Relaxed structures from a DFT study of interstitial Al in Al5W (P6322)

They can include metastable forms and reference structures, such as a clean host or a free molecule. Learned potentials proposed many of the starting structures, and made any amorphous part.

A periodic cell (180 Al and 36 W atoms), relaxed in r2SCAN:
216
Lattice="7.3038 -12.6506 0 -7.3038 -12.6506 0 0 0 -17.6674" pbc="T T T"
W 0 -22.49 -15.459
Al 0 -19.679 -15.459
W -2.435 -18.273 -15.459
W 2.435 -18.273 -15.459
Al 0 -16.867 -15.459
Al -2.435 -15.462 -15.459
Al 2.435 -15.462 -15.459
W -4.869 -14.056 -15.459
W 0 -14.056 -15.459
W 4.869 -14.056 -15.459
Al -2.435 -12.651 -15.459
Al 2.435 -12.651 -15.459
Al -4.869 -11.245 -15.459
Al 0 -11.245 -15.459
Al 4.869 -11.245 -15.459
W -2.435 -9.839 -15.459
W 2.435 -9.839 -15.459
Al -4.869 -8.434 -15.459
Al 0 -8.434 -15.459
Al 4.869 -8.434 -15.459
Al -2.435 -7.028 -15.459
Al 2.435 -7.028 -15.459
W 0 -5.622 -15.459
Al -2.435 -4.217 -15.459
Al 2.435 -4.217 -15.459
Al 0 -2.811 -15.459
Al 0 0 -15.459
Al -0.792 -21.084 -13.251
Al 1.613 -19.662 -13.251
Al -0.821 -18.29 -13.251
Al -3.227 -16.867 -13.251
Al 1.643 -16.867 -13.251
Al -0.821 -15.445 -13.251
Al 4.048 -15.445 -13.251
Al -3.256 -14.073 -13.251
Al 1.613 -14.073 -13.251
Al -5.661 -12.651 -13.251
Al -0.792 -12.651 -13.251
Al 4.077 -12.651 -13.251
Al -3.256 -11.228 -13.251
Al 1.613 -11.228 -13.251
Al 6.483 -11.228 -13.251
Al -5.691 -9.856 -13.251
Al -0.821 -9.856 -13.251
Al 4.048 -9.856 -13.251
Al -3.227 -8.434 -13.251
Al 1.643 -8.434 -13.251
Al -0.821 -7.011 -13.251
Al 4.048 -7.011 -13.251
Al -3.256 -5.639 -13.251
Al 1.613 -5.639 -13.251
Al -0.792 -4.217 -13.251
Al 1.613 -2.794 -13.251
Al -0.821 -1.423 -13.251
Al 0 -22.49 -11.042
W 0 -19.679 -11.042
Al -2.435 -18.273 -11.042
Al 2.435 -18.273 -11.042
Al 0 -16.867 -11.042
W -2.435 -15.462 -11.042
W 2.435 -15.462 -11.042
Al -4.869 -14.056 -11.042
Al 0 -14.056 -11.042
Al 4.869 -14.056 -11.042
Al -2.435 -12.651 -11.042
Al 2.435 -12.651 -11.042
W -4.869 -11.245 -11.042
W 0 -11.245 -11.042
W 4.869 -11.245 -11.042
Al -2.435 -9.839 -11.042
Al 2.435 -9.839 -11.042
Al -4.869 -8.434 -11.042
Al 0 -8.434 -11.042
Al 4.869 -8.434 -11.042
W -2.435 -7.028 -11.042
W 2.435 -7.028 -11.042
Al 0 -5.622 -11.042
Al -2.435 -4.217 -11.042
Al 2.435 -4.217 -11.042
W 0 -2.811 -11.042
Al 0 0 -11.042
Al 0.792 -21.084 -8.834
Al -1.613 -19.662 -8.834
Al 0.821 -18.29 -8.834
Al -1.642 -16.867 -8.834
Al 3.227 -16.867 -8.834
Al -4.048 -15.445 -8.834
Al 0.821 -15.445 -8.834
Al -1.613 -14.073 -8.834
Al 3.256 -14.073 -8.834
Al -4.077 -12.651 -8.834
Al 0.792 -12.651 -8.834
Al 5.661 -12.651 -8.834
Al -6.483 -11.228 -8.834
Al -1.613 -11.228 -8.834
Al 3.256 -11.228 -8.834
Al -4.048 -9.856 -8.834
Al 0.821 -9.856 -8.834
Al 5.691 -9.856 -8.834
Al -1.643 -8.434 -8.834
Al 3.227 -8.434 -8.834
Al -4.048 -7.011 -8.834
Al 0.821 -7.011 -8.834
Al -1.613 -5.639 -8.834
Al 3.256 -5.639 -8.834
Al 0.792 -4.217 -8.834
Al -1.613 -2.794 -8.834
Al 0.821 -1.423 -8.834
W 0 -22.49 -6.625
Al 0 -19.679 -6.625
W -2.435 -18.273 -6.625
W 2.435 -18.273 -6.625
Al 0 -16.867 -6.625
Al -2.435 -15.462 -6.625
Al 2.435 -15.462 -6.625
W -4.869 -14.056 -6.625
W 0 -14.056 -6.625
W 4.869 -14.056 -6.625
Al -2.435 -12.651 -6.625
Al 2.435 -12.651 -6.625
Al -4.869 -11.245 -6.625
Al 0 -11.245 -6.625
Al 4.869 -11.245 -6.625
W -2.435 -9.839 -6.625
W 2.435 -9.839 -6.625
Al -4.869 -8.434 -6.625
Al 0 -8.434 -6.625
Al 4.869 -8.434 -6.625
Al -2.435 -7.028 -6.625
Al 2.435 -7.028 -6.625
W 0 -5.622 -6.625
Al -2.435 -4.217 -6.625
Al 2.435 -4.217 -6.625
Al 0 -2.811 -6.625
Al 0 0 -6.625
Al -0.792 -21.084 -4.417
Al 1.613 -19.662 -4.417
Al -0.821 -18.29 -4.417
Al -3.227 -16.867 -4.417
Al 1.643 -16.867 -4.417
Al -0.821 -15.445 -4.417
Al 4.048 -15.445 -4.417
Al -3.256 -14.073 -4.417
Al 1.613 -14.073 -4.417
Al -5.661 -12.651 -4.417
Al -0.792 -12.651 -4.417
Al 4.077 -12.651 -4.417
Al -3.256 -11.228 -4.417
Al 1.613 -11.228 -4.417
Al 6.483 -11.228 -4.417
Al -5.691 -9.856 -4.417
Al -0.821 -9.856 -4.417
Al 4.048 -9.856 -4.417
Al -3.227 -8.434 -4.417
Al 1.643 -8.434 -4.417
Al -0.821 -7.011 -4.417
Al 4.048 -7.011 -4.417
Al -3.256 -5.639 -4.417
Al 1.613 -5.639 -4.417
Al -0.792 -4.217 -4.417
Al 1.613 -2.794 -4.417
Al -0.821 -1.423 -4.417
Al 0 -22.49 -2.208
W 0 -19.679 -2.208
Al -2.435 -18.273 -2.208
Al 2.435 -18.273 -2.208
Al 0 -16.867 -2.208
W -2.435 -15.462 -2.208
W 2.435 -15.462 -2.208
Al -4.869 -14.056 -2.208
Al 0 -14.056 -2.208
Al 4.869 -14.056 -2.208
Al -2.435 -12.651 -2.208
Al 2.435 -12.651 -2.208
W -4.869 -11.245 -2.208
W 0 -11.245 -2.208
W 4.869 -11.245 -2.208
Al -2.435 -9.839 -2.208
Al 2.435 -9.839 -2.208
Al -4.869 -8.434 -2.208
Al 0 -8.434 -2.208
Al 4.869 -8.434 -2.208
W -2.435 -7.028 -2.208
W 2.435 -7.028 -2.208
Al 0 -5.622 -2.208
Al -2.435 -4.217 -2.208
Al 2.435 -4.217 -2.208
W 0 -2.811 -2.208
Al 0 0 -2.208
Al 0.792 -21.084 0
Al -1.613 -19.662 0
Al 0.821 -18.29 0
Al -1.642 -16.867 0
Al 3.227 -16.867 0
Al -4.048 -15.445 0
Al 0.821 -15.445 0
Al -1.613 -14.073 0
Al 3.256 -14.073 0
Al -4.077 -12.651 0
Al 0.792 -12.651 0
Al 5.661 -12.651 0
Al -6.483 -11.228 0
Al -1.613 -11.228 0
Al 3.256 -11.228 0
Al -4.048 -9.856 0
Al 0.821 -9.856 0
Al 5.691 -9.856 0
Al -1.643 -8.434 0
Al 3.227 -8.434 0
Al -4.048 -7.011 0
Al 0.821 -7.011 0
Al -1.613 -5.639 0
Al 3.256 -5.639 0
Al 0.792 -4.217 0
Al -1.613 -2.794 0
Al 0.821 -1.423 0

A periodic cell (181 Al and 36 W atoms), relaxed in r2SCAN:
217
Lattice="7.3038 -12.6506 0 -7.3038 -12.6506 0 0 0 -17.6674" pbc="T T T"
Al -1.654 -16.89 -17.651
Al 3.489 -14.126 -17.662
Al -6.447 -11.242 -17.666
Al 0.81 -6.811 -17.665
Al 0.816 -4.155 -17.657
Al -1.536 -2.812 -17.659
Al -1.569 -11.204 -17.627
Al 3.33 -8.37 -17.646
Al 0.908 -15.994 -17.455
Al 1.05 -11.587 -17.263
W 0.009 -22.496 -15.452
Al 2.426 -21.077 -15.453
W -2.453 -18.298 -15.45
W 2.41 -18.241 -15.491
Al -2.426 -15.461 -15.465
W -4.858 -14.055 -15.458
W 0.03 -14.069 -15.517
Al -2.438 -12.679 -15.471
Al -4.856 -11.243 -15.454
W 2.389 -9.877 -15.541
Al -0.027 -8.401 -15.477
Al -2.447 -7.008 -15.455
Al 2.414 -7.03 -15.461
Al -0.019 -19.717 -15.445
Al -4.861 -16.865 -15.445
Al 2.482 -15.452 -15.43
W 4.904 -14.054 -15.444
Al -7.272 -12.652 -15.437
Al 2.497 -12.705 -15.424
Al 4.915 -11.249 -15.444
W -2.468 -9.807 -15.444
Al 4.87 -8.454 -15.435
W -0.007 -5.593 -15.444
Al -2.416 -4.204 -15.438
Al 0.018 -2.796 -15.444
Al -0.077 -16.945 -15.318
Al -0.178 -11.165 -15.254
Al 1.604 -19.649 -13.253
Al 4.036 -18.281 -13.252
Al 4.021 -9.869 -13.261
Al 1.627 -8.445 -13.266
Al -0.814 -23.88 -13.238
Al -0.795 -21.107 -13.235
Al -0.859 -18.329 -13.211
Al -3.226 -16.869 -13.249
Al 1.651 -16.864 -13.237
Al -5.685 -15.444 -13.242
Al -0.823 -15.426 -13.241
Al 4.058 -15.435 -13.229
Al -3.262 -14.077 -13.245
Al 1.6 -14.08 -13.248
Al -0.8 -12.682 -13.214
Al 4.093 -12.653 -13.233
Al -5.65 -12.649 -13.242
Al -3.253 -11.226 -13.245
Al 1.597 -11.229 -13.248
Al -5.688 -9.856 -13.248
Al -0.867 -9.795 -13.178
Al -3.245 -8.416 -13.244
Al -0.83 -6.994 -13.247
Al 4.023 -7.02 -13.247
Al 1.61 -5.643 -13.248
Al -0.789 -4.206 -13.239
Al -0.811 -1.419 -13.235
Al 2.423 -9.839 -11.052
Al -0.002 -22.491 -11.038
Al 2.423 -21.081 -11.039
W -0.009 -19.683 -11.041
Al -2.452 -18.278 -11.034
Al 2.431 -18.272 -11.044
Al -0.009 -16.869 -11.03
Al 4.864 -16.869 -11.033
W -2.438 -15.466 -11.044
W 2.429 -15.459 -11.037
Al -4.872 -14.056 -11.04
Al 0 -14.059 -11.037
Al 4.866 -14.054 -11.033
Al 2.429 -12.651 -11.035
Al -2.444 -12.646 -11.03
W -4.875 -11.243 -11.041
W -0.01 -11.242 -11.027
W 4.864 -11.242 -11.044
Al -2.457 -9.837 -11.026
Al 0.002 -8.419 -11.021
Al 4.857 -8.44 -11.038
W -2.44 -7.025 -11.044
W 2.425 -7.029 -11.042
Al -0.005 -5.619 -11.039
Al 2.429 -4.22 -11.041
W -0.003 -2.81 -11.04
Al 0 0.001 -11.034
Al 0.818 -23.876 -8.834
Al 0.783 -21.085 -8.834
Al -1.619 -19.661 -8.835
Al 3.249 -19.658 -8.838
Al 0.819 -18.298 -8.839
Al -1.655 -16.869 -8.836
Al 3.217 -16.866 -8.833
Al -4.058 -15.445 -8.841
Al 0.819 -15.445 -8.834
Al 5.686 -15.442 -8.832
Al -1.62 -14.078 -8.839
Al 3.251 -14.076 -8.83
Al -4.088 -12.65 -8.835
Al 0.783 -12.65 -8.835
Al 5.653 -12.65 -8.835
Al -1.619 -11.223 -8.83
Al 3.251 -11.225 -8.84
Al -4.058 -9.856 -8.829
Al 0.819 -9.857 -8.836
Al 5.686 -9.859 -8.838
Al -1.655 -8.432 -8.834
Al 3.217 -8.435 -8.837
Al 0.818 -7.003 -8.831
Al -1.619 -5.641 -8.834
Al 3.249 -5.643 -8.831
Al 0.783 -4.216 -8.836
Al 0.818 -1.425 -8.836
W -0.003 -22.491 -6.63
Al 2.429 -21.081 -6.629
Al -0.005 -19.682 -6.631
W -2.441 -18.276 -6.626
W 2.425 -18.272 -6.627
Al 0.002 -16.882 -6.649
Al 4.857 -16.861 -6.631
Al -2.457 -15.464 -6.644
Al 2.423 -15.462 -6.617
W -4.875 -14.058 -6.628
W -0.01 -14.059 -6.643
W 4.864 -14.059 -6.626
Al -2.444 -12.655 -6.64
Al 2.429 -12.65 -6.635
Al -4.872 -11.245 -6.63
Al 0 -11.242 -6.633
Al 4.866 -11.247 -6.636
W -2.438 -9.835 -6.625
W 2.429 -9.842 -6.633
Al -0.009 -8.432 -6.64
Al 4.864 -8.432 -6.637
Al -2.452 -7.023 -6.636
Al 2.431 -7.029 -6.626
W -0.009 -5.619 -6.629
Al 2.423 -4.22 -6.631
Al -0.002 -2.81 -6.632
Al 0 -0.001 -6.636
Al -0.868 -15.506 -4.492
Al -0.8 -12.619 -4.456
Al -0.859 -6.972 -4.459
Al -0.811 -23.882 -4.435
Al -0.789 -21.095 -4.431
Al 1.61 -19.658 -4.422
Al -0.83 -18.307 -4.423
Al 4.023 -18.281 -4.423
Al -3.245 -16.885 -4.426
Al 1.627 -16.855 -4.404
Al -5.688 -15.445 -4.422
Al 4.021 -15.432 -4.408
Al -3.252 -14.075 -4.425
Al 1.598 -14.072 -4.421
Al -5.65 -12.652 -4.428
Al 4.093 -12.648 -4.436
Al -3.262 -11.224 -4.425
Al 1.6 -11.222 -4.422
Al -5.685 -9.857 -4.428
Al -0.823 -9.875 -4.429
Al 4.058 -9.866 -4.441
Al -3.226 -8.432 -4.421
Al 1.651 -8.437 -4.433
Al 4.036 -7.02 -4.418
Al 1.604 -5.652 -4.417
Al -0.795 -4.194 -4.434
Al -0.814 -1.421 -4.431
Al -0.178 -14.136 -2.416
Al -0.076 -8.356 -2.351
Al 0.018 -22.505 -2.226
Al -2.416 -21.097 -2.232
W -0.007 -19.708 -2.226
Al -2.447 -18.293 -2.215
Al 2.414 -18.271 -2.209
Al -0.027 -16.9 -2.192
Al 4.87 -16.847 -2.235
W -2.468 -15.494 -2.226
Al -4.856 -14.058 -2.216
Al 4.915 -14.052 -2.225
Al -7.272 -12.649 -2.233
Al -2.437 -12.623 -2.198
Al 2.497 -12.596 -2.244
W -4.858 -11.246 -2.212
W 0.03 -11.232 -2.153
W 4.904 -11.247 -2.225
Al -2.426 -9.84 -2.205
Al 2.482 -9.849 -2.24
Al -4.861 -8.436 -2.224
W 2.41 -7.06 -2.179
W -2.453 -7.003 -2.219
Al -0.019 -5.584 -2.225
Al 2.426 -4.224 -2.216
W 0.009 -2.805 -2.217
W 2.389 -15.424 -2.128
Al 1.049 -13.716 -0.407
Al 0.907 -9.308 -0.214
Al -1.536 -22.489 -0.011
Al 0.816 -21.146 -0.013
Al -1.607 -19.674 -0.003
Al 0.81 -18.49 -0.005
Al -4.032 -18.266 -0.002
Al 3.33 -16.931 -0.023
Al -4.029 -15.433 -0.001
Al -6.446 -14.059 -0.004
Al -1.569 -14.097 -0.042
Al -4.048 -12.65 -0.001
Al 5.754 -12.65 -0.001
Al 3.489 -11.174 -0.007
Al -4.029 -9.868 -0.002
Al -1.654 -8.41 -0.019
Al -4.032 -7.035 0
Al -1.607 -5.627 0

A periodic cell (181 Al and 36 W atoms), relaxed in r2SCAN:
217
Lattice="7.3038 -12.6506 0 -7.3038 -12.6506 0 0 0 -17.6674" pbc="T T T"
Al -4.046 -15.445 -17.654
Al 5.689 -15.441 -17.66
Al 3.328 -14.019 -17.659
Al 0.791 -12.556 -17.659
Al 5.687 -12.632 -17.654
Al -1.608 -11.217 -17.659
Al 3.265 -11.204 -17.66
Al -4.03 -9.882 -17.652
Al 5.687 -9.869 -17.654
Al 0.828 -9.824 -17.663
Al -1.615 -8.442 -17.659
Al 3.221 -8.42 -17.661
Al 0.817 -6.998 -17.661
Al -1.601 -5.63 -17.656
Al 0.789 -4.206 -17.658
Al 0.819 -1.431 -17.656
Al -1.608 -19.687 -17.642
Al 3.207 -16.877 -17.643
Al -6.47 -11.271 -17.649
Al -3.96 -7.073 -17.614
Al 3.227 -5.626 -17.631
Al 0.902 -15.175 -17.539
Al 0.891 -18.646 -17.401
W -2.409 -18.259 -15.475
Al 0.03 -16.859 -15.468
Al -2.409 -15.462 -15.478
W -4.864 -14.049 -15.46
Al -2.433 -12.639 -15.456
Al -4.862 -11.248 -15.451
W -2.43 -9.828 -15.453
W 2.438 -9.827 -15.456
Al 2.44 -7.019 -15.45
W 0.016 -5.616 -15.451
Al 0.008 -2.807 -15.451
W -0.003 -22.505 -15.448
Al 2.429 -21.091 -15.432
Al -0.042 -19.759 -15.362
W 2.48 -18.279 -15.406
Al -4.86 -16.853 -15.442
Al 2.478 -15.454 -15.426
W -0.004 -14.016 -15.423
W 4.883 -14.046 -15.449
Al -7.298 -12.657 -15.437
Al 2.439 -12.638 -15.447
Al -0.006 -11.22 -15.446
Al 4.87 -11.245 -15.448
Al 0.011 -8.422 -15.443
Al 4.853 -8.443 -15.436
Al -2.402 -7.019 -15.435
Al -2.413 -4.213 -15.445
Al -3.247 -19.647 -13.25
Al -3.213 -16.858 -13.26
Al -0.816 -15.439 -13.25
Al -3.245 -14.072 -13.261
Al -0.799 -21.113 -13.21
Al 1.621 -19.653 -13.225
Al -0.813 -18.285 -13.247
Al 1.652 -16.858 -13.236
Al -5.685 -15.435 -13.249
Al 4.059 -15.44 -13.234
Al 1.617 -14.066 -13.238
Al -5.652 -12.647 -13.246
Al -0.794 -12.636 -13.239
Al 4.079 -12.649 -13.242
Al -3.254 -11.219 -13.246
Al 1.611 -11.222 -13.248
Al 6.48 -11.236 -13.246
Al -5.691 -9.861 -13.242
Al 4.041 -9.858 -13.242
Al -0.823 -9.844 -13.243
Al -3.22 -8.422 -13.248
Al 1.651 -8.427 -13.246
Al -0.807 -7.001 -13.238
Al -3.239 -5.632 -13.229
Al 1.619 -5.634 -13.247
Al -0.781 -4.21 -13.243
Al -0.82 -1.421 -13.241
Al -2.436 -18.263 -11.054
Al -4.868 -16.86 -11.051
W -2.435 -15.454 -11.05
Al 0 -22.499 -11.042
W 0 -19.676 -11.042
Al 2.436 -18.263 -11.03
Al 0 -16.86 -11.042
Al 4.869 -16.859 -11.034
W 2.435 -15.454 -11.034
Al -4.865 -14.049 -11.049
Al 0 -14.049 -11.042
Al 4.866 -14.049 -11.036
Al -2.437 -12.644 -11.046
Al 2.437 -12.644 -11.038
W -4.869 -11.24 -11.041
W 0 -11.235 -11.042
W 4.869 -11.24 -11.044
Al -2.433 -9.834 -11.042
Al 2.433 -9.834 -11.043
Al -4.86 -8.43 -11.049
Al 0 -8.428 -11.042
Al 4.861 -8.43 -11.035
W -2.434 -7.022 -11.039
W 2.434 -7.022 -11.046
Al 0 -5.612 -11.042
W 0 -2.804 -11.042
Al 0 0 -11.042
Al 0.799 -21.113 -8.874
Al -1.62 -19.653 -8.859
Al -4.059 -15.44 -8.85
Al 3.24 -5.632 -8.855
Al 3.247 -19.647 -8.834
Al 0.814 -18.285 -8.838
Al -1.651 -16.858 -8.848
Al 3.213 -16.858 -8.824
Al 0.816 -15.439 -8.834
Al 5.685 -15.435 -8.835
Al -1.617 -14.066 -8.847
Al 3.246 -14.072 -8.824
Al -4.078 -12.649 -8.842
Al 0.794 -12.636 -8.845
Al 5.653 -12.647 -8.839
Al -6.48 -11.236 -8.838
Al -1.611 -11.222 -8.837
Al 3.254 -11.219 -8.838
Al -4.04 -9.858 -8.842
Al 5.691 -9.861 -8.843
Al 0.823 -9.844 -8.841
Al -1.65 -8.427 -8.839
Al 3.22 -8.422 -8.837
Al 0.807 -7.001 -8.847
Al -1.618 -5.634 -8.837
Al 0.782 -4.21 -8.842
Al 0.82 -1.421 -8.843
Al -2.429 -21.091 -6.652
Al 0.043 -19.759 -6.722
W -2.48 -18.279 -6.678
Al -2.477 -15.454 -6.659
W 0.005 -14.016 -6.661
W 0.003 -22.505 -6.637
W 2.41 -18.259 -6.609
Al -0.029 -16.859 -6.616
Al 4.861 -16.853 -6.642
Al 2.41 -15.462 -6.606
W -4.882 -14.045 -6.635
W 4.865 -14.049 -6.625
Al 7.299 -12.657 -6.647
Al -2.438 -12.638 -6.638
Al 2.433 -12.639 -6.629
Al -4.869 -11.245 -6.636
Al 0.007 -11.22 -6.639
Al 4.862 -11.248 -6.634
W -2.437 -9.827 -6.628
W 2.43 -9.828 -6.632
Al -4.852 -8.443 -6.649
Al -0.01 -8.422 -6.641
Al -2.439 -7.019 -6.634
Al 2.403 -7.019 -6.649
W -0.015 -5.616 -6.633
Al 2.414 -4.212 -6.639
Al -0.007 -2.806 -6.633
Al -0.89 -18.646 -4.683
Al -0.901 -15.175 -4.545
Al 3.96 -7.073 -4.471
Al -3.226 -5.626 -4.453
Al -0.787 -21.205 -4.401
Al 1.609 -19.687 -4.442
Al -3.207 -16.877 -4.442
Al -5.688 -15.441 -4.425
Al 4.047 -15.445 -4.43
Al 1.608 -14.058 -4.411
Al -3.328 -14.019 -4.425
Al 4.067 -12.664 -4.411
Al -5.686 -12.632 -4.43
Al -0.79 -12.556 -4.426
Al 6.471 -11.271 -4.435
Al -3.264 -11.204 -4.425
Al 1.609 -11.217 -4.426
Al -5.687 -9.869 -4.43
Al 4.031 -9.882 -4.433
Al -0.827 -9.824 -4.421
Al -3.22 -8.419 -4.423
Al 1.616 -8.442 -4.426
Al -0.816 -6.998 -4.424
Al 1.602 -5.63 -4.428
Al -0.788 -4.206 -4.427
Al -0.819 -1.431 -4.429
Al 1.596 -16.884 -4.317
Al -0.832 -17.017 -2.982
Al 0 -22.517 -2.208
W 0 -19.591 -2.208
Al -2.634 -18.44 -2.172
Al 2.634 -18.44 -2.245
W -2.535 -15.371 -2.226
W 2.535 -15.372 -2.191
Al 0 -14.075 -2.208
Al -4.905 -14.031 -2.207
Al 4.905 -14.031 -2.211
Al -2.431 -12.617 -2.216
Al 2.432 -12.617 -2.201
W -4.875 -11.231 -2.207
W 0 -11.214 -2.209
W 4.876 -11.231 -2.21
Al -2.428 -9.832 -2.204
Al 2.428 -9.832 -2.213
Al -4.864 -8.473 -2.209
Al 4.865 -8.473 -2.208
Al 0 -8.431 -2.209
W -2.404 -7.038 -2.205
W 2.405 -7.038 -2.212
Al 0 -5.614 -2.209
Al -2.403 -4.191 -2.21
Al 2.404 -4.191 -2.207
W 0 -2.801 -2.209
Al 0 0 -2.209
Al 0.833 -17.017 -1.435
Al -1.595 -16.884 -0.1
Al 0.788 -21.205 -0.016
Al -1.608 -14.058 -0.006
Al -4.067 -12.664 -0.006

A periodic cell (181 Al and 36 W atoms), relaxed in r2SCAN:
217
Lattice="7.3038 -12.6506 0 -7.3038 -12.6506 0 0 0 -17.6674" pbc="T T T"
Al 3.321 -16.783 -17.658
Al 5.641 -12.654 -17.663
Al -1.579 -19.617 -17.64
Al -6.406 -11.758 -17.467
Al 1.04 -19.998 -17.277
W 2.379 -18.29 -15.554
W 0.02 -22.483 -15.528
W -2.478 -18.22 -15.456
Al -0.037 -16.814 -15.49
Al -2.456 -15.421 -15.467
Al 2.404 -15.443 -15.473
W 4.841 -14.06 -15.463
W -4.903 -14.003 -15.503
W -0.017 -14.005 -15.456
Al -2.426 -12.616 -15.45
Al 2.433 -12.627 -15.458
Al 0.009 -11.209 -15.456
Al 4.868 -11.223 -15.477
W -2.41 -9.816 -15.456
W 2.436 -9.818 -15.47
Al 4.857 -8.441 -15.484
Al -2.399 -7.011 -15.456
Al 2.438 -7.005 -15.466
W -0.001 -5.608 -15.465
Al 2.416 -4.189 -15.465
Al -0.029 -2.829 -15.457
Al 4.86 -16.867 -15.447
Al -4.832 -11.214 -15.442
Al -4.817 -8.467 -15.438
Al 0.022 -8.414 -15.449
Al -0.187 -19.578 -15.267
Al 7.217 -12.708 -15.33
Al -0.833 -23.839 -13.253
Al 1.591 -22.492 -13.26
Al -3.262 -19.639 -13.257
Al 1.588 -19.642 -13.261
Al 4.011 -18.282 -13.274
Al 1.617 -16.859 -13.278
Al -3.255 -16.829 -13.256
Al -0.839 -15.407 -13.259
Al 4.014 -15.434 -13.259
Al 1.6 -14.056 -13.26
Al -3.277 -14.044 -13.264
Al -0.799 -12.619 -13.251
Al 4.068 -12.631 -13.261
Al 1.61 -11.207 -13.254
Al 4.032 -9.839 -13.258
Al 1.644 -8.412 -13.254
Al -0.824 -6.992 -13.25
Al 1.607 -5.619 -13.26
Al 1.595 -2.761 -13.265
Al -0.809 -21.095 -13.226
Al -0.877 -18.208 -13.191
Al 6.435 -14.092 -13.223
Al -5.663 -12.626 -13.249
Al -3.256 -11.198 -13.241
Al -0.821 -9.832 -13.247
Al -3.221 -8.416 -13.245
Al -0.805 -4.219 -13.248
Al 2.414 -18.252 -11.065
Al 4.848 -16.854 -11.051
W -2.45 -15.438 -11.056
W 2.416 -15.443 -11.054
Al -4.882 -14.035 -11.056
Al -0.014 -14.033 -11.051
Al 2.419 -12.633 -11.053
W -0.012 -11.223 -11.052
W 4.857 -11.229 -11.057
Al 2.422 -9.819 -11.052
W -2.45 -7.005 -11.056
W 2.42 -7.005 -11.053
Al 2.414 -4.193 -11.051
W -0.018 -2.795 -11.053
Al -0.009 -22.472 -11.049
Al 2.419 -21.064 -11.047
W -0.019 -19.655 -11.04
Al -2.466 -18.251 -11.038
Al -0.007 -16.833 -11.033
Al 4.842 -14.041 -11.046
Al -2.449 -12.632 -11.045
Al 7.285 -12.632 -11.042
W -4.884 -11.222 -11.05
Al -2.447 -9.817 -11.045
Al -0.01 -8.412 -11.046
Al 4.851 -8.409 -11.042
Al -0.012 -5.603 -11.05
Al 3.242 -19.639 -8.852
Al -4.064 -15.421 -8.851
Al 3.237 -11.208 -8.853
Al 5.675 -9.841 -8.852
Al 0.809 -1.41 -8.851
Al 0.81 -23.858 -8.847
Al 0.774 -21.064 -8.847
Al -1.629 -19.637 -8.843
Al 0.81 -18.27 -8.848
Al -1.664 -16.845 -8.846
Al 3.208 -16.848 -8.849
Al 0.809 -15.416 -8.842
Al 5.676 -15.423 -8.848
Al -1.628 -14.054 -8.846
Al 3.24 -14.056 -8.844
Al -4.096 -12.629 -8.845
Al 0.774 -12.629 -8.847
Al 5.64 -12.632 -8.848
Al -1.627 -11.205 -8.844
Al -4.062 -9.838 -8.842
Al 0.809 -9.838 -8.848
Al -1.66 -8.413 -8.847
Al 3.206 -8.413 -8.847
Al 0.809 -6.989 -8.846
Al -1.627 -5.622 -8.85
Al 3.236 -5.619 -8.841
Al 0.774 -4.197 -8.846
W -0.019 -22.473 -6.655
Al -0.018 -16.845 -6.652
Al 7.297 -12.645 -6.661
Al 4.838 -11.227 -6.656
Al 4.851 -8.418 -6.652
Al 2.419 -21.063 -6.647
Al -0.009 -19.656 -6.645
W 2.42 -18.255 -6.645
W -2.447 -18.249 -6.638
Al 4.855 -16.845 -6.649
Al -2.461 -15.437 -6.648
Al 2.422 -15.443 -6.638
W -4.887 -14.035 -6.639
W -0.018 -14.032 -6.641
W 4.854 -14.039 -6.638
Al -2.455 -12.623 -6.643
Al 2.414 -12.634 -6.643
Al -4.89 -11.225 -6.63
Al -0.012 -11.223 -6.644
W -2.449 -9.821 -6.637
W 2.42 -9.821 -6.641
Al -0.009 -8.414 -6.648
Al -2.447 -7.01 -6.649
Al 2.423 -7.008 -6.642
W -0.013 -5.603 -6.642
Al 2.42 -4.194 -6.641
Al -0.014 -2.794 -6.643
Al -0.809 -21.033 -4.468
Al 4.049 -18.279 -4.453
Al -0.868 -15.385 -4.471
Al 6.428 -11.269 -4.503
Al 1.589 -22.485 -4.434
Al 1.591 -19.635 -4.434
Al -0.833 -18.288 -4.441
Al 1.641 -16.851 -4.445
Al -3.235 -16.846 -4.433
Al 4.027 -15.433 -4.43
Al 1.595 -14.065 -4.429
Al 6.465 -14.07 -4.435
Al -3.29 -14.044 -4.435
Al -5.686 -12.618 -4.416
Al -0.804 -12.608 -4.446
Al 4.05 -12.648 -4.438
Al -3.292 -11.195 -4.42
Al 1.607 -11.208 -4.434
Al -0.823 -9.834 -4.444
Al 4.042 -9.838 -4.437
Al -3.221 -8.41 -4.449
Al 1.644 -8.415 -4.441
Al -0.821 -6.995 -4.447
Al 4.033 -6.987 -4.437
Al 1.61 -5.62 -4.44
Al -0.798 -4.207 -4.443
Al 1.601 -2.771 -4.434
Al -0.185 -22.548 -2.426
Al -0.086 -16.769 -2.364
Al 2.473 -18.262 -2.253
Al -4.817 -8.359 -2.256
Al -2.447 -21.036 -2.211
W 0.02 -19.644 -2.167
Al -2.435 -18.254 -2.217
Al -4.87 -16.849 -2.236
W 2.401 -15.474 -2.191
W -2.462 -15.417 -2.231
Al 4.848 -14.056 -2.227
Al -4.899 -14.034 -2.221
Al -0.029 -13.997 -2.237
Al 7.267 -12.663 -2.205
Al -2.443 -12.61 -2.247
Al 2.417 -12.637 -2.229
W 4.827 -11.257 -2.238
W 0 -11.218 -2.23
Al -2.398 -9.815 -2.238
Al 2.439 -9.821 -2.228
Al 0.023 -8.412 -2.245
W -2.41 -7.01 -2.237
W 2.436 -7.009 -2.224
Al 0.009 -5.617 -2.239
Al -2.425 -4.21 -2.244
W -0.016 -2.821 -2.239
W -4.924 -11.187 -2.14
Al 1.041 -22.129 -0.415
Al 0.898 -17.719 -0.228
Al -1.578 -22.51 -0.054
Al -4.039 -18.281 -0.014
Al -1.663 -16.824 -0.032
Al -4.042 -15.449 -0.012
Al 5.687 -15.436 -0.015
Al 0.8 -15.223 -0.01
Al -1.617 -14.04 -0.012
Al 3.262 -14.028 -0.015
Al -3.983 -12.694 -0.036
Al 0.807 -12.568 -0.001
Al -1.545 -11.225 -0.003
Al 3.265 -11.196 -0.013
Al -3.823 -9.889 -0.007
Al 0.848 -9.822 -0.016
Al -1.559 -8.413 -0.013
Al 3.247 -8.413 -0.013
Al 0.848 -7.004 -0.01
Al -3.825 -6.938 -0.02
Al -1.545 -5.601 -0.023
Al 0.806 -4.259 -0.025
Al 0.801 -1.603 -0.017
